Relaxed surfaces of Ti3CO2 (Fddd)

Miller indices refer to the conventional cell with roughly a = 6.1 Å, b = 8.6 Å, c = 18.3 Å. A slab's termination, or an adsorbate's site, needn't be the most stable one. Unless it was free, the lattice is the bulk crystal's, which may come from another functional.

A (010) slab (8 C, 16 O and 24 Ti atoms), relaxed in r2SCAN:
48
Lattice="6.1026 0 0 -3.0513 9.084 0 0 0 21.326" pbc="T T F"
C 0.786 5.305 7.209
C 0.74 8.321 7.209
O 0.734 2.27 7.444
O 3.843 2.272 7.444
O 3.85 5.269 7.459
Ti -0.627 6.808 7.527
Ti 2.153 6.818 7.527
O -2.324 8.357 7.459
Ti 5.206 0.628 7.583
Ti 2.335 0.675 7.566
Ti -0.629 3.914 7.583
Ti 2.242 3.867 7.566
Ti 0.782 5.236 9.439
Ti 0.744 8.39 9.439
C 2.284 0.745 9.592
O 5.344 0.803 9.649
Ti 0.892 2.276 9.553
Ti 3.685 2.266 9.553
O -0.767 3.739 9.649
C 2.293 3.797 9.592
O -0.75 6.811 9.603
O 2.276 6.815 9.603
Ti 3.76 5.234 9.659
Ti -2.234 8.392 9.659
Ti 2.234 0.692 11.667
O 0.75 2.273 11.723
O 3.827 2.269 11.723
Ti 2.343 3.85 11.667
O 0.767 5.345 11.677
C 3.81 5.287 11.734
C -2.284 8.339 11.734
O 0.758 8.281 11.677
Ti -0.892 6.808 11.773
Ti 2.418 6.818 11.773
Ti 5.359 0.694 11.887
Ti -0.782 3.848 11.887
Ti 0.629 5.17 13.743
Ti 0.896 8.456 13.743
Ti 0.627 2.276 13.799
Ti 3.95 2.266 13.799
Ti 3.861 5.217 13.76
Ti -2.335 8.409 13.76
O 2.324 0.727 13.867
O 2.253 3.815 13.867
O -0.734 6.815 13.882
O 2.259 6.812 13.882
C 5.363 0.763 14.117
C -0.786 3.779 14.117

A (010) slab with F added as an adsorbate (8 C, 1 F, 16 O and 24 Ti atoms), relaxed in r2SCAN with the first 24 atoms held:
49
Lattice="6.1026 0 0 -3.0513 9.084 0 0 0 21.326" pbc="T T F"
C 0.786 5.305 5.959
C 0.74 8.321 5.959
O 0.734 2.27 6.194
O 3.843 2.272 6.194
O 3.85 5.269 6.209
O -2.324 8.357 6.209
Ti 5.206 0.628 6.333
Ti 2.335 0.675 6.316
Ti -0.629 3.914 6.333
Ti 2.242 3.867 6.316
Ti -0.627 6.808 6.277
Ti 2.153 6.818 6.277
Ti 0.782 5.236 8.189
Ti 0.744 8.39 8.189
C 2.284 0.745 8.342
Ti 0.892 2.276 8.303
Ti 3.685 2.266 8.303
C 2.293 3.797 8.342
O 5.344 0.803 8.399
O -0.767 3.739 8.399
Ti 3.76 5.234 8.409
O -0.75 6.811 8.353
O 2.276 6.815 8.353
Ti -2.234 8.392 8.409
Ti 2.22 0.683 10.41
Ti 2.342 3.841 10.417
O 0.759 5.339 10.439
O 3.828 2.244 10.479
O 0.756 2.28 10.452
C 3.805 5.289 10.483
Ti -0.909 6.814 10.507
Ti 2.413 6.826 10.508
C -2.287 8.325 10.478
O 0.76 8.318 10.547
Ti 5.405 0.692 10.59
Ti -0.793 3.835 10.629
Ti 0.632 2.305 12.53
Ti 3.956 2.272 12.542
Ti 0.618 5.185 12.501
Ti 3.855 5.21 12.507
Ti -2.32 8.396 12.503
O 2.352 0.727 12.571
O 2.251 3.82 12.626
O -0.779 6.776 12.562
O 2.257 6.82 12.582
C 5.366 0.775 12.789
Ti 0.901 8.444 12.799
C -0.787 3.786 12.852
F 0.634 8.133 14.571

A (010) slab with F added as an adsorbate (8 C, 1 F, 16 O and 24 Ti atoms), relaxed in r2SCAN with the first 24 atoms held:
49
Lattice="6.1026 0 0 -3.0513 9.084 0 0 0 21.326" pbc="T T F"
C 0.786 5.305 5.959
C 0.74 8.321 5.959
O 0.734 2.27 6.194
O 3.843 2.272 6.194
O 3.85 5.269 6.209
O -2.324 8.357 6.209
Ti 5.206 0.628 6.333
Ti 2.335 0.675 6.316
Ti -0.629 3.914 6.333
Ti 2.242 3.867 6.316
Ti -0.627 6.808 6.277
Ti 2.153 6.818 6.277
Ti 0.782 5.236 8.189
Ti 0.744 8.39 8.189
C 2.284 0.745 8.342
Ti 0.892 2.276 8.303
Ti 3.685 2.266 8.303
C 2.293 3.797 8.342
O 5.344 0.803 8.399
O -0.767 3.739 8.399
Ti 3.76 5.234 8.409
O -0.75 6.811 8.353
O 2.276 6.815 8.353
Ti -2.234 8.392 8.409
Ti 2.225 0.703 10.409
Ti 2.369 3.84 10.402
O 0.773 5.332 10.43
O 0.75 8.296 10.438
O 0.743 2.286 10.486
O 3.818 2.263 10.529
C 3.808 5.294 10.479
Ti -0.902 6.812 10.517
Ti 2.416 6.821 10.523
C -2.289 8.342 10.475
Ti 5.369 0.708 10.631
Ti -0.799 3.845 10.633
O 2.329 0.676 12.548
O 2.224 3.873 12.541
Ti 0.611 5.188 12.489
Ti 3.856 5.21 12.51
Ti -2.318 8.408 12.498
Ti 0.918 8.46 12.499
Ti 0.655 2.281 12.574
O -0.729 6.812 12.623
O 2.263 6.825 12.628
C 5.385 0.77 12.835
C -0.769 3.78 12.847
Ti 3.937 2.268 12.85
F 3.315 2.279 14.568

A (103) slab (16 C, 32 O and 48 Ti atoms), relaxed in r2SCAN:
96
Lattice="8.5943 0 0 0 12.8963 0 0 0 21.3424" pbc="T T F"
C 7.536 1.088 7.201
C 3.226 5.388 7.232
C 5.355 7.536 7.201
C 1.071 11.836 7.232
O 7.529 5.377 7.398
O 5.363 11.825 7.398
Ti 0.976 0.974 7.537
O 3.248 1.084 7.5
O 1.125 3.23 7.465
O 5.343 3.178 7.473
Ti 3.321 7.422 7.537
O 1.049 7.532 7.5
O 7.548 9.627 7.473
O 3.172 9.678 7.465
Ti 5.548 1.029 7.579
Ti 7.504 3.127 7.563
Ti 3.248 3.403 7.602
Ti 1.18 5.423 7.576
Ti 5.3 5.481 7.55
Ti 7.343 7.477 7.579
Ti 5.388 9.576 7.563
Ti 1.049 9.852 7.602
Ti 3.118 11.871 7.576
Ti 7.591 11.929 7.55
Ti 7.501 1.107 9.437
Ti 5.391 7.556 9.437
Ti 3.175 5.339 9.462
Ti 1.122 11.787 9.462
O 1.072 1.07 9.617
O 5.354 1.066 9.626
O 3.225 3.178 9.626
C 7.52 3.198 9.577
Ti 0.988 3.32 9.58
Ti 7.597 5.28 9.557
C 1.083 5.367 9.593
O 3.225 7.518 9.617
O 7.538 7.514 9.626
O 1.072 9.626 9.626
C 5.371 9.646 9.577
Ti 3.309 9.768 9.58
Ti 5.295 11.728 9.557
C 3.214 11.815 9.593
Ti 3.212 0.962 9.682
Ti 5.452 3.23 9.693
O 5.364 5.378 9.653
Ti 1.085 7.41 9.682
Ti 7.44 9.678 9.693
O 7.528 11.826 9.653
Ti 7.44 3.169 11.649
Ti 5.452 9.617 11.649
C 3.214 1.032 11.749
O 7.528 1.021 11.689
O 1.072 3.221 11.717
O 3.225 5.328 11.726
O 7.538 5.333 11.716
Ti 1.085 5.437 11.661
C 1.083 7.48 11.749
O 5.364 7.469 11.689
O 3.225 9.669 11.717
O 1.072 11.777 11.726
O 5.354 11.781 11.716
Ti 3.212 11.885 11.661
Ti 5.295 1.119 11.785
Ti 3.309 3.079 11.762
C 5.371 3.201 11.765
Ti 7.597 7.567 11.785
Ti 0.988 9.527 11.762
C 7.52 9.649 11.765
Ti 1.122 1.059 11.88
Ti 5.391 5.291 11.906
Ti 3.175 7.508 11.88
Ti 7.501 11.739 11.906
Ti 1.049 2.995 13.741
Ti 3.248 9.443 13.741
Ti 7.591 0.918 13.792
Ti 3.118 0.976 13.766
Ti 5.388 3.271 13.779
O 1.049 5.315 13.842
Ti 3.321 5.424 13.806
Ti 7.343 5.37 13.763
Ti 1.18 7.424 13.766
Ti 5.3 7.366 13.792
Ti 7.504 9.719 13.779
O 3.248 11.763 13.842
Ti 5.548 11.818 13.763
Ti 0.976 11.873 13.806
O 5.363 1.022 13.945
O 3.172 3.169 13.878
O 7.548 3.22 13.869
O 7.529 7.47 13.945
O 1.125 9.617 13.878
O 5.343 9.668 13.869
C 1.071 1.011 14.11
C 5.355 5.311 14.141
C 3.226 7.459 14.11
C 7.536 11.759 14.141

A (103) slab with F added as an adsorbate (16 C, 1 F, 32 O and 48 Ti atoms), relaxed in r2SCAN with the first 48 atoms held:
97
Lattice="8.5943 0 0 0 12.8963 0 0 0 21.3424" pbc="T T F"
C 7.536 1.088 5.951
C 3.226 5.388 5.982
C 5.355 7.536 5.951
C 1.071 11.836 5.982
O 7.529 5.377 6.148
O 5.363 11.825 6.148
O 1.125 3.23 6.215
O 5.343 3.178 6.223
O 7.548 9.627 6.223
O 3.172 9.678 6.215
Ti 0.976 0.974 6.287
Ti 5.548 1.029 6.329
O 3.248 1.084 6.25
Ti 7.504 3.127 6.313
Ti 1.18 5.423 6.326
Ti 5.3 5.481 6.3
Ti 3.321 7.422 6.287
O 1.049 7.532 6.25
Ti 7.343 7.477 6.329
Ti 5.388 9.576 6.313
Ti 3.118 11.871 6.326
Ti 7.591 11.929 6.3
Ti 3.248 3.403 6.352
Ti 1.049 9.852 6.352
Ti 7.501 1.107 8.187
Ti 3.175 5.339 8.212
Ti 5.391 7.556 8.187
Ti 1.122 11.787 8.212
C 7.52 3.198 8.327
Ti 0.988 3.32 8.33
Ti 7.597 5.28 8.307
C 1.083 5.367 8.343
C 5.371 9.646 8.327
Ti 3.309 9.768 8.33
Ti 5.295 11.728 8.307
C 3.214 11.815 8.343
Ti 3.212 0.962 8.432
O 1.072 1.07 8.367
O 5.354 1.066 8.376
O 3.225 3.178 8.376
Ti 5.452 3.23 8.443
O 5.364 5.378 8.403
Ti 1.085 7.41 8.432
O 3.225 7.518 8.367
O 7.538 7.514 8.376
O 1.072 9.626 8.376
Ti 7.44 9.678 8.443
O 7.528 11.826 8.403
Ti 7.441 3.184 10.398
Ti 1.083 5.431 10.411
O 5.362 7.469 10.444
Ti 5.448 9.624 10.402
O 1.072 11.77 10.446
Ti 3.211 11.889 10.414
C 3.215 1.039 10.497
O 7.536 1.037 10.459
Ti 5.282 1.117 10.534
Ti 3.299 3.081 10.511
C 5.367 3.197 10.513
O 3.225 5.332 10.479
O 7.53 5.343 10.466
C 1.083 7.482 10.496
Ti 7.598 7.569 10.531
Ti 0.992 9.536 10.513
O 3.228 9.674 10.463
C 7.518 9.652 10.512
O 5.357 11.787 10.466
Ti 1.142 1.045 10.601
O 1.064 3.201 10.56
Ti 3.174 7.513 10.622
Ti 7.503 11.743 10.648
Ti 5.387 5.29 10.654
Ti 7.6 0.916 12.542
Ti 3.12 0.983 12.512
Ti 5.386 3.275 12.527
O 1.041 5.374 12.531
Ti 7.353 5.358 12.514
Ti 1.179 7.43 12.51
Ti 5.3 7.366 12.541
Ti 3.24 9.451 12.486
Ti 7.507 9.716 12.522
Ti 5.546 11.807 12.511
Ti 0.981 11.871 12.531
O 3.189 3.155 12.599
O 7.537 3.2 12.585
Ti 3.314 5.422 12.563
O 1.122 9.614 12.633
O 5.348 9.665 12.623
O 3.245 11.756 12.594
O 5.365 1.014 12.673
O 7.528 7.473 12.684
C 1.066 1.014 12.807
Ti 1.053 3.02 12.767
C 3.227 7.461 12.846
C 5.355 5.312 12.88
C 7.538 11.758 12.874
F 1.079 3.447 14.544

A (103) slab with F added as an adsorbate (16 C, 1 F, 32 O and 48 Ti atoms), relaxed in r2SCAN with the first 48 atoms held:
97
Lattice="8.5943 0 0 0 12.8963 0 0 0 21.3424" pbc="T T F"
C 7.536 1.088 5.951
C 3.226 5.388 5.982
C 5.355 7.536 5.951
C 1.071 11.836 5.982
O 7.529 5.377 6.148
O 5.363 11.825 6.148
O 1.125 3.23 6.215
O 5.343 3.178 6.223
O 7.548 9.627 6.223
O 3.172 9.678 6.215
Ti 0.976 0.974 6.287
Ti 5.548 1.029 6.329
O 3.248 1.084 6.25
Ti 7.504 3.127 6.313
Ti 1.18 5.423 6.326
Ti 5.3 5.481 6.3
Ti 3.321 7.422 6.287
O 1.049 7.532 6.25
Ti 7.343 7.477 6.329
Ti 5.388 9.576 6.313
Ti 3.118 11.871 6.326
Ti 7.591 11.929 6.3
Ti 3.248 3.403 6.352
Ti 1.049 9.852 6.352
Ti 7.501 1.107 8.187
Ti 3.175 5.339 8.212
Ti 5.391 7.556 8.187
Ti 1.122 11.787 8.212
C 7.52 3.198 8.327
Ti 0.988 3.32 8.33
Ti 7.597 5.28 8.307
C 1.083 5.367 8.343
C 5.371 9.646 8.327
Ti 3.309 9.768 8.33
Ti 5.295 11.728 8.307
C 3.214 11.815 8.343
Ti 3.212 0.962 8.432
O 1.072 1.07 8.367
O 5.354 1.066 8.376
O 3.225 3.178 8.376
Ti 5.452 3.23 8.443
O 5.364 5.378 8.403
Ti 1.085 7.41 8.432
O 3.225 7.518 8.367
O 7.538 7.514 8.376
O 1.072 9.626 8.376
Ti 7.44 9.678 8.443
O 7.528 11.826 8.403
O 7.523 1.007 10.438
Ti 7.435 3.155 10.399
Ti 1.058 5.449 10.422
O 5.358 7.446 10.445
Ti 5.475 9.614 10.414
Ti 3.217 11.882 10.411
C 3.211 1.031 10.497
Ti 5.292 1.115 10.528
Ti 3.29 3.08 10.508
O 1.059 3.229 10.465
C 5.358 3.181 10.507
O 3.195 5.324 10.479
O 7.511 5.333 10.466
C 1.075 7.492 10.543
Ti 7.608 7.587 10.488
Ti 0.992 9.538 10.477
O 3.255 9.656 10.458
O 1.071 11.793 10.455
O 5.371 11.78 10.472
Ti 1.116 1.068 10.624
Ti 5.361 5.257 10.634
Ti 3.157 7.504 10.634
C 7.537 9.644 10.556
Ti 7.516 11.721 10.654
O 1.31 9.805 12.449
Ti 7.602 0.915 12.535
Ti 3.126 0.974 12.512
Ti 1.051 3.001 12.49
Ti 5.332 3.238 12.52
Ti 7.274 5.295 12.496
Ti 5.239 7.339 12.531
O 7.344 7.284 12.463
Ti 3.295 9.455 12.482
Ti 5.571 11.785 12.516
Ti 1.001 11.884 12.536
O 3.157 3.161 12.632
O 7.525 3.191 12.631
O 1.013 5.341 12.603
Ti 3.252 5.435 12.553
Ti 1.119 7.494 12.619
O 5.385 9.646 12.648
Ti 7.574 9.69 12.632
O 3.307 11.792 12.586
O 5.365 1 12.678
C 1.081 1.022 12.852
C 5.291 5.282 12.864
C 3.17 7.478 12.867
C 7.571 11.745 12.878
F 0.024 8.556 14.095
